Relaxed point defects in Zr3NbC4 (R-3m)

Each is one defect in a periodic cell, named by the atoms that it adds and removes. Nearby atoms may have rearranged, and its site needn't be the most stable one. Unless it was free, the lattice is the bulk crystal's, which may come from another functional.

One interstitial Ga atom (C32GaNb8Zr24), relaxed in r2SCAN with the lattice free:
65
Lattice="13.2824 0.0131 0.0148 19.9179 -5.7478 0.028 39.8257 -9.5621 -10.7294" pbc="T T T"
Zr 51.433 -12.426 -10.69
Zr 54.74 -12.426 -10.676
Zr 58.067 -12.418 -10.665
Zr 61.394 -12.411 -10.682
Zr 46.447 -9.541 -10.7
Zr 49.762 -9.534 -10.683
C 53.09 -13.362 -9.31
C 56.395 -13.367 -9.304
C 59.722 -13.373 -9.333
C 63.044 -13.367 -9.328
C 44.779 -10.517 -9.331
C 48.103 -10.486 -9.324
C 51.441 -10.509 -9.318
C 54.744 -10.499 -9.322
Zr 41.465 -8.566 -8.053
Zr 46.455 -11.481 -7.976
Zr 49.757 -11.462 -7.984
Zr 53.045 -11.437 -7.972
Zr 56.437 -11.444 -7.991
Zr 38.174 -8.582 -7.989
Zr 44.763 -8.589 -8.021
Zr 48.114 -8.601 -7.997
C 46.435 -9.589 -6.614
C 39.836 -9.505 -6.604
C 43.129 -9.495 -6.643
C 49.766 -9.521 -6.607
C 28.188 -6.687 -6.631
C 31.475 -6.692 -6.617
C 38.153 -6.682 -6.602
C 34.837 -6.667 -6.516
Nb 51.226 -10.429 -5.392
Nb 41.599 -10.16 -5.423
Nb 32.914 -7.933 -5.399
Nb 29.802 -7.542 -5.37
Nb 48.08 -10.45 -5.274
Nb 36.609 -7.657 -5.308
Nb 39.85 -7.61 -5.347
Nb 24.881 -4.895 -5.315
C 34.674 -6.581 -5.133
Ga 33.183 -5.717 -4.162
C 38.149 -8.611 -4.067
C 41.481 -8.527 -4.055
C 26.532 -5.731 -4.066
C 29.84 -5.705 -4.075
C 34.816 -8.787 -4.031
C 44.765 -8.607 -4.049
C 23.382 -5.655 -4.039
Zr 34.97 -6.758 -2.666
Zr 24.896 -6.683 -2.672
Zr 28.184 -6.67 -2.69
Zr 16.585 -3.847 -2.679
Zr 23.216 -3.813 -2.689
Zr 31.418 -6.745 -2.572
Zr 26.544 -3.815 -2.645
Zr 19.902 -3.687 -2.607
C 18.238 -4.782 -1.331
C 21.57 -4.781 -1.327
C 24.883 -4.777 -1.31
C 28.197 -4.755 -1.308
C 9.936 -1.897 -1.325
C 13.264 -1.91 -1.334
C 16.583 -1.892 -1.335
C 19.907 -1.872 -1.31
Zr 19.91 -5.741 0.01
Zr 23.22 -5.726 0.033
